Orthorhombic In5As3S2O from first principles

This crystal was modelled from In5As3S3 (Pmm2; itself a constructed crystal) by replacing 33.3% of the S by O in an ordered pattern.

Structure relaxed by r2SCAN in our DFT code. Also run on that structure: the hybrid HSE06 (VASP). Relaxed separately: PBEsol (our DFT code) and the machine-learned potential SevenNet-l3i5.

Computing times, on virtual CPUs of a shared Intel Xeon server
Method | k-points | One run
r2SCAN (our DFT code) | 6×2×5 | 2.7 min on 2 CPUs
PBEsol (our DFT code) | 6×2×5 | 2.3 min on 1 CPU
r2SCAN+D4 (our DFT code) | 6×2×5 | 2.5 min on 1 CPU
HSE06 (VASP) | 4×1×3 | not given
HSE12 (our DFT code) | 5×2×4 | 2.1 min on 6 CPUs
SevenNet-l3i5 | n/a | 1.5 s on 1 CPU
One run is the wall time to compute the 11-atom cell from scratch, at fixed geometry with those k-points, plus any analysis of its bands, orbitals and charges, which differs between methods. Semilocal runs correct the energies, forces and stresses of HSE12 (our DFT code) for a coarse k-mesh, and a single run's time leaves them out.

The formation energy's elemental references include the S8 molecule.

Band gap (eV): r2SCAN gives 0.63, HSE06 gives 1.00, PBEsol gives 0.21
Formation energy (eV/atom): r2SCAN gives −0.617, PBEsol gives −0.427, SevenNet-l3i5 gives −0.441
Volume per atom (Å³): r2SCAN gives 28.05, PBEsol gives 27.64, SevenNet-l3i5 gives 29.54
Bulk modulus (GPa): PBEsol gives 37, SevenNet-l3i5 gives 32
Harmonic-mean electron mass (m_e): r2SCAN gives 0.099
Harmonic-mean hole mass (m_e): r2SCAN gives 0.17
Shear modulus (GPa): PBEsol gives 15, SevenNet-l3i5 gives 13
Debye temperature from elasticity (K): PBEsol gives 196, SevenNet-l3i5 gives 183

In r2SCAN the valence edge is mainly As p.

At 0 K, r2SCAN finds no imaginary vibration at the zone centre.

The crystal is orthorhombic (Pmm2). Its primitive cell in extended XYZ format, in Å:
11
Lattice="4.2081 0 0 0 12.1613 0 0 0 6.0293" pbc="T T T"
O 0 6.081 5.291
S 2.104 4.228 1.599
S 2.104 7.933 1.599
As 2.104 0 1.529
As 0 2.214 4.558
As 0 9.948 4.558
In 0 0 5.996
In 0 4.299 0.134
In 0 7.863 0.134
In 2.104 2.176 3.006
In 2.104 9.985 3.006